Relaxed structures from a DFT study of the reaction O-H* + InMe3 → O-InMe2* + CH4 (first ligand exchange) on α-cristobalite SiO2(101) with 4.9 single silanols per nm²

They can include metastable forms and reference structures, such as a clean host or a free molecule. Learned potentials proposed many of the starting structures, and made any amorphous part.

A slab (C2H21InO64Si32), relaxed in r2SCAN+rVV10 with the first 40 atoms held:
120
Lattice="12.8567 0 0 -2.0524 12.6918 0 0 0 25" pbc="T T F"
H 7.08 2.814 6
H 3.353 5.987 6
H -0.375 9.16 6
H 8.755 12.333 6
H 1.73 0.184 6.474
H 10.859 3.357 6.474
H 7.132 6.53 6.474
H 3.405 9.703 6.474
O 5.86 1.102 7.332
O 2.133 4.275 7.332
O 11.262 7.448 7.332
O 7.535 10.621 7.332
Si 6.589 2.542 7.355
Si 2.862 5.715 7.355
Si -0.866 8.888 7.355
Si 8.264 12.061 7.355
Si 2.254 0.294 7.843
O 9.266 0.518 7.774
Si 11.383 3.467 7.843
O 5.539 3.691 7.774
Si 7.656 6.64 7.843
O 1.812 6.864 7.774
Si 3.929 9.813 7.843
O 10.942 10.037 7.774
O 0 2.816 7.898
O 9.129 5.989 7.898
O 5.402 9.162 7.898
O 1.675 12.335 7.898
Si 5.232 0.017 8.345
O 2.383 1.84 8.29
Si 1.505 3.19 8.345
O 11.512 5.013 8.29
Si 10.634 6.363 8.345
O 7.785 8.186 8.29
Si 6.907 9.536 8.345
O 4.058 11.358 8.29
O 7.806 2.577 8.414
O 4.078 5.75 8.414
O 0.351 8.923 8.414
O 9.48 12.096 8.414
Si 9.105 1.719 8.853
O 10.407 2.675 8.865
Si 5.376 4.891 8.86
O 6.681 5.845 8.865
Si 1.651 8.07 8.861
O 2.958 9.016 8.861
Si 10.777 11.237 8.853
O -0.777 12.193 8.863
O 5.28 0.643 9.828
O 1.515 3.831 9.824
O 10.643 6.994 9.829
O 6.95 10.175 9.82
O 10.553 10.665 10.346
O 8.911 1.149 10.355
O 5.174 4.341 10.369
O 1.459 7.555 10.383
Si 4.558 0.385 11.244
O 0.021 2.193 11.24
O 5.475 8.488 11.203
Si 6.251 9.911 11.237
O 1.705 11.677 11.193
Si 0.834 3.596 11.262
O 9.166 5.343 11.251
Si 9.96 6.758 11.266
O 3.567 1.627 11.528
O 5.215 11.116 11.534
O -0.159 4.826 11.594
O 8.944 7.972 11.592
Si 9.358 1.356 11.898
Si 5.606 4.529 11.921
Si 1.889 7.789 11.932
Si 11.034 10.879 11.879
O -0.359 10.264 12.105
O 10.83 0.768 12.174
O 7.088 3.951 12.178
O 3.366 7.186 12.196
O -1.711 12.45 12.244
O 9.442 2.919 12.29
O 5.692 6.092 12.331
O 5.71 0.382 12.398
Si 12.384 1.141 12.381
O 1.994 3.588 12.388
Si 8.64 4.315 12.397
O 11.111 6.779 12.402
Si 4.925 7.509 12.384
O 1.992 9.337 12.37
O 7.383 9.952 12.39
Si 1.16 10.742 12.431
Si 3.303 2.692 12.72
Si -0.406 5.937 12.749
Si 8.714 9.095 12.739
Si 4.993 12.224 12.687
O 8.301 0.536 12.821
O 4.565 3.703 12.849
O 9.973 10.101 12.831
O 0.841 6.959 12.85
O -0.218 1.819 13.843
O 5.216 8.277 13.804
O 1.355 11.559 13.784
O 8.886 5.006 13.854
H 3.138 0.905 14.042
O 2.945 1.861 14.072
H 6.124 8.196 14.132
H 5.02 10.45 14.059
O 4.73 11.379 14.09
H 0.698 1.775 14.155
H 9.794 4.966 14.183
O -0.745 5.197 14.161
O 8.353 8.367 14.153
H -0.37 4.321 14.306
H 8.729 7.494 14.313
H 2.588 8.677 14.996
H 5.407 1.27 15.379
In 2.703 11.343 15.4
C 2.732 9.265 15.9
C 5.04 0.623 16.176
H 3.676 8.981 16.362
H 4.108 1.041 16.553
H 1.922 9.049 16.597
H 5.773 0.598 16.981
